Relaxed structures: Pn-3m SiC2N4(110) on F-43m BeS(110)

1 cell of SiC2N4(110) on 4 of BeS(110), with [001] along [1-10]; the film is strained by +3.6% and +3.6% in the plane and −5.4% along its normal. The learned potential PET-MAD placed the film on the substrate, for up to three pairs of terminations. DFT then relaxed up to 6 Å on each side of the interface, with the rest of the substrate held and the rest of the film rigid, and the same atoms of each slab alone.

The strained slab of Pn-3m SiC2N4(110) alone (16 C, 32 N and 8 Si atoms), relaxed in r2SCAN+rVV10:
56
Lattice="6.8798 0 0 0 9.7294 0 0 0 28" pbc="T T F"
N 6.018 1.41 6.648
N 0.554 9.096 6.63
C 6.725 0.384 6.651
N 3.913 4.158 6.737
C 3.266 5.216 6.752
N 2.616 6.278 6.753
Si 4.771 2.609 7.27
Si 1.797 7.825 7.254
C 3.286 0.351 7.499
N 3.463 1.55 7.532
N 3.109 8.88 7.503
N 0.967 7.3 8.636
N 5.512 3.199 8.667
C 6.596 3.272 9.205
C 6.879 7.776 9.202
N 0.78 3.403 9.746
N 5.92 8.244 9.754
N 4.082 0.005 11.141
C 3.348 0.966 11.143
N 2.624 1.932 11.14
Si 1.74 3.393 11.134
N 2.625 4.849 11.14
C 3.336 5.83 11.137
N 4.063 6.791 11.134
Si 4.949 8.257 11.139
N 0.749 3.399 12.496
N 5.934 8.257 12.508
C 6.773 3.387 13.348
C 6.791 8.243 13.354
N 5.93 3.39 14.209
N 0.764 8.264 14.202
C 3.336 0.965 15.579
N 4.063 1.926 15.576
Si 4.949 3.392 15.581
N 4.082 4.87 15.583
C 3.348 5.831 15.585
N 2.624 6.797 15.582
Si 1.74 8.258 15.576
N 2.625 9.714 15.582
N 0.749 8.264 16.938
N 5.934 3.392 16.95
C 6.489 8.131 17.303
C 6.873 3.718 17.59
N 5.339 7.984 17.658
N 0.936 4.129 18.272
N 2.224 1.679 18.815
Si 2.243 3.299 18.87
C 2.888 0.637 18.979
N 3.419 9.323 19.083
Si 4.615 8.084 19.204
N 3.737 6.587 19.333
C 3.571 5.432 19.412
N 3.479 4.178 19.51
N 5.637 8.375 20.429
C 6.708 7.854 20.907
N 0.829 7.41 21.373
